Relaxed point defects in Na2YF5 (Cmcm)

Each is one defect in a periodic cell, named by the atoms that it adds and removes. Nearby atoms may have rearranged, and its site needn't be the most stable one. Unless it was free, the lattice is the bulk crystal's, which may come from another functional.

Ca in place of one Na atom (CaF50Na19Y10, charge +1), loosely relaxed in r2SCAN:
80
Lattice="-8.3652 -4.974 0 8.3652 -4.974 0 0 0 12.7015" pbc="T T T"
Ca 0 -8.432 1.002
Na -4.912 -3.376 1.023
Na -1.657 -3.385 1.012
Na 1.655 -3.388 1.014
Na 4.915 -3.391 1.023
F -1.658 -6.931 1.125
F 1.66 -6.932 1.125
F -5.059 -6.833 1.155
F 5.064 -6.827 1.156
F 0 -1.876 1.154
F -3.317 -4.88 1.925
F 0.003 -4.906 1.916
F 3.32 -4.883 1.929
F -6.757 -4.838 1.932
F 6.76 -4.836 1.934
F 0.001 -7.474 3.133
F -3.335 -7.464 3.154
F 3.339 -7.462 3.156
Y -5.006 -5.97 3.188
Y 5.015 -5.971 3.191
Y -1.683 -5.936 3.189
Y 1.683 -5.936 3.191
F -1.691 -2.534 3.181
F 1.695 -2.533 3.181
Y 0.001 -1.091 3.242
F -6.702 -4.908 4.388
F -3.349 -4.866 4.397
F 0.001 -4.863 4.382
F 3.354 -4.867 4.399
F 6.706 -4.908 4.391
F -5.003 -6.882 5.192
F -1.656 -6.873 5.179
F 1.66 -6.873 5.18
F 5.007 -6.883 5.194
F 0.001 -1.967 5.231
Na 0.003 -8.386 5.307
Na -5.032 -3.396 5.329
Na 5.037 -3.393 5.328
Na -1.697 -3.417 5.36
Na 1.7 -3.415 5.358
Na -5.001 -6.542 7.396
Na -1.66 -6.546 7.391
Na 1.66 -6.546 7.391
Na 5 -6.543 7.396
Na -0.002 -1.584 7.405
F 0 -8.061 7.481
F -5.036 -3.069 7.505
F -1.688 -3.051 7.507
F 5.035 -3.067 7.505
F 1.686 -3.05 7.506
F -6.693 -5.086 8.329
F -3.349 -5.071 8.29
F 0 -5.064 8.27
F 3.347 -5.07 8.29
F 6.69 -5.085 8.328
Y -0.002 -8.96 9.499
F -1.662 -7.45 9.53
F 1.66 -7.452 9.53
Y -5.02 -3.974 9.531
Y -1.683 -3.98 9.506
Y 1.68 -3.977 9.506
Y 5.02 -3.972 9.53
F -3.353 -2.472 9.531
F -0.002 -2.483 9.52
F 3.352 -2.472 9.532
F -0.001 -5.077 10.738
F -3.369 -5.071 10.761
F 3.365 -5.071 10.759
F -6.738 -5.043 10.812
F 6.735 -5.043 10.811
F -1.681 -3.086 11.545
F 1.679 -3.085 11.546
F -0.002 -7.968 11.565
Na -1.734 -6.486 11.61
Na 1.721 -6.484 11.606
Na 5.032 -6.546 11.65
F -5.028 -3.055 11.563
F 5.023 -3.059 11.564
Na -0.002 -1.63 11.621
Na -5.035 -6.547 11.651

Ca in place of one Na atom (CaF50Na19Y10, charge -1), loosely relaxed in r2SCAN:
80
Lattice="-8.3652 -4.974 0 8.3652 -4.974 0 0 0 12.7015" pbc="T T T"
Na -1.656 -3.487 0.974
Na 1.655 -3.493 0.97
F -1.687 -6.799 1.113
F 1.689 -6.79 1.11
Na -4.945 -3.327 1.146
Na 4.953 -3.336 1.144
F 0.003 -1.979 1.1
F -3.189 -1.938 1.132
F 3.193 -1.946 1.134
Ca 0.005 -8.299 1.202
F -0.004 -4.869 1.85
F -6.71 -4.702 1.833
F 6.73 -4.708 1.838
F -3.465 -4.884 1.858
F 3.473 -4.884 1.857
F -3.336 -7.341 3.165
F 3.336 -7.343 3.167
F 0.006 -7.2 3.163
Y -5.282 -6.072 3.206
Y 5.266 -6.061 3.207
Y -1.778 -5.689 3.205
Y 1.787 -5.686 3.204
F -1.727 -3.215 3.19
F 1.727 -3.245 3.191
Y 0.003 -1.305 3.232
F -3.539 -4.862 4.46
F 3.545 -4.86 4.467
F -0.002 -4.846 4.475
F -6.723 -4.723 4.48
F 6.737 -4.73 4.477
Na 0.003 -8.246 5.162
F -1.713 -6.705 5.227
F 1.717 -6.696 5.23
Na -5.052 -3.327 5.217
Na 5.059 -3.332 5.214
F -3.227 -1.984 5.24
F 3.229 -1.99 5.237
F 0.003 -2.077 5.285
Na -1.688 -3.532 5.425
Na 1.689 -3.536 5.429
Na -1.661 -6.59 7.391
Na 1.663 -6.59 7.394
Na -5.004 -6.539 7.355
Na 5.001 -6.542 7.36
Na -0.004 -1.552 7.373
F 0.001 -8.077 7.502
F -5.025 -3.086 7.521
F 5.024 -3.084 7.519
F -1.68 -3.055 7.554
F 1.678 -3.052 7.555
F -3.345 -5.093 8.305
F 0 -5.094 8.286
F 3.344 -5.091 8.304
F 6.694 -5.09 8.349
F -6.695 -5.091 8.351
Y 0 -8.956 9.533
Y -5.025 -3.985 9.541
Y -1.679 -4.001 9.516
Y 1.679 -3.998 9.514
Y 5.025 -3.98 9.539
F -3.353 -2.481 9.542
F -0.002 -2.491 9.528
F 3.353 -2.478 9.542
F -1.658 -7.451 9.554
F 1.66 -7.453 9.555
F 0 -5.102 10.739
F -6.729 -5.07 10.799
F -3.366 -5.094 10.754
F 3.367 -5.092 10.751
F 6.729 -5.069 10.797
F -1.672 -3.103 11.518
F 1.671 -3.102 11.516
F 0.001 -8.012 11.632
Na 1.727 -6.506 11.649
F -5.02 -3.071 11.569
F 5.021 -3.07 11.568
Na -5.04 -6.553 11.707
Na 5.039 -6.552 11.703
Na -1.725 -6.507 11.651
Na -0.001 -1.618 11.663

Ca in place of one Na atom (CaF50Na19Y10, atomic moments summing to 0.8 μB), loosely relaxed in r2SCAN:
80
Lattice="-8.3652 -4.974 0 8.3652 -4.974 0 0 0 12.7015" pbc="T T T"
Na -1.652 -3.377 1.021
Na 1.648 -3.381 1.018
Na 4.935 -3.382 1.048
Ca 0.001 -8.468 1.148
F -5.059 -6.869 1.122
F -1.647 -6.907 1.137
F 1.638 -6.899 1.135
F 5.052 -6.864 1.12
Na -4.939 -3.38 1.05
F 0.001 -1.825 1.082
F -6.596 -4.804 1.84
F 6.596 -4.806 1.842
F -3.333 -4.874 1.895
F -0.007 -4.852 1.902
F 3.328 -4.87 1.896
F -3.331 -7.419 3.154
F 3.322 -7.409 3.151
F -0.004 -7.336 3.159
Y -5.091 -5.998 3.179
Y 5.079 -5.994 3.177
Y -1.713 -5.86 3.193
Y 1.704 -5.858 3.191
F 1.72 -2.66 3.177
F -1.726 -2.645 3.175
Y 0.002 -1.096 3.202
F -6.635 -4.834 4.419
F -3.382 -4.845 4.401
F -0.005 -4.818 4.405
F 3.377 -4.842 4.402
F 6.631 -4.835 4.417
Na -0.002 -8.386 5.23
F -5.019 -6.885 5.219
F 5.011 -6.878 5.218
F -1.666 -6.827 5.19
F 1.658 -6.822 5.191
Na -5.042 -3.374 5.275
Na -1.691 -3.387 5.341
Na 1.682 -3.392 5.348
Na 5.038 -3.377 5.285
F -0.002 -1.906 5.272
Na -1.657 -6.57 7.369
Na 1.653 -6.571 7.37
Na -5.007 -6.541 7.385
Na 4.999 -6.547 7.386
Na -0.004 -1.571 7.408
F -0.003 -8.079 7.485
F -5.039 -3.076 7.509
F -1.686 -3.063 7.516
F 1.679 -3.061 7.519
F 5.031 -3.071 7.513
F -6.698 -5.083 8.331
F -3.351 -5.082 8.293
F -0.003 -5.084 8.271
F 3.344 -5.081 8.293
F 6.688 -5.084 8.33
Y -0.005 -8.96 9.516
F 1.651 -7.451 9.542
F -1.658 -7.449 9.543
Y -5.02 -3.978 9.528
Y -1.684 -3.997 9.507
Y 1.675 -3.997 9.507
Y 5.015 -3.979 9.529
F -3.351 -2.484 9.529
F -0.004 -2.499 9.515
F 3.344 -2.483 9.53
F -0.005 -5.1 10.734
F -6.724 -5.063 10.782
F -3.365 -5.085 10.754
F 3.357 -5.084 10.753
F 6.717 -5.061 10.783
F -5.029 -3.063 11.549
F -1.676 -3.097 11.532
F 1.668 -3.099 11.531
F 5.021 -3.06 11.549
F -0.002 -8.04 11.615
Na -0.004 -1.621 11.602
Na -5.044 -6.553 11.659
Na 5.035 -6.551 11.655
Na -1.708 -6.509 11.658
Na 1.706 -6.509 11.656

Ca in place of one Na atom (CaF50Na19Y10, charge +1), loosely relaxed in HSE06:
80
Lattice="-8.3652 -4.974 0 8.3652 -4.974 0 0 0 12.7015" pbc="T T T"
Ca 0.001 -8.438 1.001
Na -4.909 -3.389 1.014
Na -1.657 -3.389 1.009
Na 1.656 -3.389 1.01
Na 4.91 -3.394 1.014
F -1.653 -6.938 1.131
F 1.655 -6.937 1.131
F -5.058 -6.825 1.159
F 5.061 -6.822 1.16
F 0 -1.873 1.166
F -3.313 -4.894 1.929
F 0.001 -4.917 1.915
F 3.315 -4.895 1.931
F -6.76 -4.84 1.934
F 6.762 -4.84 1.937
F 0 -7.466 3.131
F -3.336 -7.449 3.153
F 3.339 -7.448 3.153
Y -5.012 -5.972 3.187
Y 5.014 -5.972 3.188
Y -1.678 -5.939 3.184
Y 1.679 -5.939 3.185
F -1.693 -2.516 3.18
F 1.695 -2.517 3.18
Y 0.004 -1.09 3.244
F -6.703 -4.911 4.381
F -3.351 -4.876 4.384
F 0 -4.874 4.37
F 3.355 -4.877 4.385
F 6.706 -4.912 4.382
F -5.005 -6.874 5.183
F -1.66 -6.864 5.168
F 1.662 -6.864 5.169
F 5.008 -6.875 5.184
F 0.001 -1.961 5.225
Na 0.002 -8.385 5.319
Na -5.03 -3.398 5.336
Na 5.033 -3.397 5.336
Na -1.699 -3.422 5.366
Na 1.702 -3.421 5.365
Na -5.003 -6.538 7.389
Na -1.663 -6.547 7.381
Na 1.663 -6.548 7.381
Na 5.002 -6.538 7.389
Na -0.001 -1.579 7.402
F -0.001 -8.066 7.491
F -5.034 -3.075 7.512
F -1.689 -3.056 7.513
F 1.687 -3.056 7.513
F 5.034 -3.074 7.512
F -6.692 -5.073 8.336
F -3.348 -5.062 8.3
F -0.001 -5.057 8.273
F 3.347 -5.061 8.3
F 6.69 -5.072 8.337
Y 0.001 -8.957 9.508
F -1.661 -7.462 9.533
F 1.66 -7.462 9.533
Y -5.026 -3.971 9.534
Y -1.677 -3.98 9.505
Y 1.675 -3.979 9.505
Y 5.023 -3.969 9.533
F -3.352 -2.489 9.531
F -0.002 -2.498 9.523
F 3.351 -2.489 9.531
F -0.001 -5.066 10.732
F -3.374 -5.06 10.754
F 3.373 -5.06 10.753
F -6.741 -5.037 10.803
F 6.739 -5.037 10.802
F -1.683 -3.099 11.542
F 1.681 -3.098 11.542
F -0.001 -7.971 11.575
Na -1.731 -6.472 11.624
Na 1.726 -6.472 11.623
F -5.029 -3.056 11.558
F 5.027 -3.057 11.558
Na -0.001 -1.636 11.631
Na -5.04 -6.543 11.653
Na 5.038 -6.542 11.652

Ca in place of one Na atom (CaF50Na19Y10, atomic moments summing to 0.7 μB), loosely relaxed in HSE06:
80
Lattice="-8.3652 -4.974 0 8.3652 -4.974 0 0 0 12.7015" pbc="T T T"
Na -4.939 -3.39 1.041
Na -1.651 -3.364 1.012
Na 1.644 -3.366 1.01
Na 4.934 -3.39 1.038
F -5.042 -6.873 1.126
F 5.035 -6.871 1.125
F -0.002 -1.793 1.091
Ca 0 -8.49 1.176
F -1.63 -6.912 1.152
F 1.624 -6.908 1.151
F -3.323 -4.885 1.906
F 3.318 -4.881 1.908
F -6.555 -4.82 1.853
F -0.004 -4.836 1.913
F 6.552 -4.821 1.853
F -3.32 -7.399 3.157
F 3.311 -7.395 3.157
F -0.003 -7.309 3.164
Y -5.062 -5.99 3.174
Y 5.052 -5.99 3.172
Y -1.703 -5.855 3.193
Y 1.696 -5.854 3.191
F -1.745 -2.608 3.171
F 1.738 -2.615 3.172
Y -0.002 -1.099 3.207
F -6.596 -4.868 4.406
F -3.378 -4.851 4.388
F 6.59 -4.869 4.405
F -0.004 -4.802 4.397
F 3.372 -4.849 4.389
Na -0.002 -8.408 5.219
F -5.006 -6.888 5.207
F 4.998 -6.885 5.207
F -1.662 -6.815 5.181
F 1.655 -6.81 5.182
Na -5.047 -3.382 5.291
Na -1.683 -3.372 5.345
Na 1.675 -3.374 5.347
Na 5.04 -3.384 5.294
F -0.003 -1.877 5.276
Na -1.656 -6.57 7.361
Na 1.65 -6.571 7.362
Na -5.008 -6.54 7.369
Na 5.001 -6.541 7.371
Na -0.004 -1.562 7.411
F -0.004 -8.094 7.486
F -5.038 -3.079 7.516
F -1.686 -3.069 7.52
F 1.679 -3.068 7.521
F 5.033 -3.078 7.518
F -6.694 -5.076 8.334
F -3.351 -5.074 8.3
F -0.004 -5.078 8.276
F 3.344 -5.073 8.298
F 6.688 -5.076 8.335
Y -0.002 -8.963 9.521
F -1.653 -7.467 9.543
F 1.646 -7.467 9.542
Y -5.025 -3.977 9.528
Y -1.677 -3.999 9.506
Y 1.671 -3.998 9.506
Y 5.017 -3.978 9.528
F -3.35 -2.501 9.526
F -0.004 -2.514 9.517
F 3.343 -2.5 9.526
F -3.366 -5.075 10.744
F -0.004 -5.094 10.73
F 3.359 -5.075 10.743
F -6.721 -5.061 10.77
F 6.715 -5.06 10.771
F -5.03 -3.067 11.542
F -1.677 -3.105 11.526
F 1.669 -3.105 11.525
F 5.023 -3.065 11.541
F -0.003 -8.068 11.632
Na -0.004 -1.618 11.609
Na -5.04 -6.546 11.663
Na -1.7 -6.515 11.67
Na 1.695 -6.515 11.669
Na 5.032 -6.546 11.662

Ca in place of one Na atom (CaF50Na19Y10, charge -1), relaxed in HSE06:
80
Lattice="-8.3652 -4.974 0 8.3652 -4.974 0 0 0 12.7015" pbc="T T T"
Na -1.658 -3.508 0.963
Na 1.657 -3.509 0.962
F -1.679 -6.797 1.115
F 1.683 -6.789 1.113
Na -4.945 -3.337 1.144
Na 4.952 -3.339 1.143
F 0.001 -1.997 1.105
F -3.187 -1.944 1.141
F 3.189 -1.949 1.143
Ca 0.005 -8.298 1.204
F -6.721 -4.706 1.836
F 6.735 -4.709 1.839
F -3.477 -4.904 1.865
F -0.002 -4.889 1.857
F 3.487 -4.903 1.866
F -3.338 -7.327 3.169
F 3.337 -7.328 3.169
F 0.004 -7.201 3.169
Y -5.277 -6.074 3.204
Y 5.27 -6.071 3.204
Y -1.782 -5.681 3.207
Y 1.787 -5.679 3.207
F -1.741 -3.257 3.191
F 1.744 -3.277 3.192
Y -0.006 -1.33 3.216
F -3.549 -4.883 4.46
F -0.002 -4.863 4.477
F 3.557 -4.881 4.462
F -6.712 -4.741 4.467
F 6.721 -4.744 4.467
Na 0.003 -8.276 5.163
F -1.712 -6.704 5.224
F 1.717 -6.697 5.226
Na -5.05 -3.333 5.216
Na 5.055 -3.334 5.217
F -3.223 -1.984 5.233
F 3.224 -1.987 5.232
F 0.001 -2.071 5.274
Na -1.683 -3.536 5.433
Na 1.683 -3.537 5.435
Na -5 -6.524 7.342
Na 4.999 -6.525 7.344
Na -1.659 -6.587 7.378
Na 1.661 -6.587 7.38
Na -0.002 -1.531 7.353
F 0.001 -8.089 7.513
F -5.026 -3.087 7.531
F 5.027 -3.084 7.531
F -1.679 -3.041 7.563
F 1.678 -3.038 7.563
F -3.334 -5.07 8.31
F 0.001 -5.067 8.283
F 3.334 -5.068 8.309
F -6.69 -5.073 8.352
F 6.69 -5.072 8.352
Y 0.001 -8.972 9.539
Y -5.016 -3.978 9.545
Y -1.675 -3.975 9.516
Y 1.675 -3.973 9.516
Y 5.016 -3.977 9.545
F -3.36 -2.487 9.54
F 0 -2.488 9.531
F 3.36 -2.485 9.54
F -1.653 -7.47 9.553
F 1.655 -7.471 9.553
F 0.001 -5.085 10.733
F -6.72 -5.052 10.792
F -3.359 -5.074 10.752
F 3.359 -5.073 10.751
F 6.721 -5.051 10.792
F -1.673 -3.091 11.507
F 1.673 -3.09 11.507
F 0.001 -8.027 11.627
F -5.016 -3.072 11.562
F 5.017 -3.07 11.562
Na -5.037 -6.534 11.722
Na -1.721 -6.509 11.658
Na 1.723 -6.509 11.655
Na 5.037 -6.534 11.719
Na -0.001 -1.601 11.681
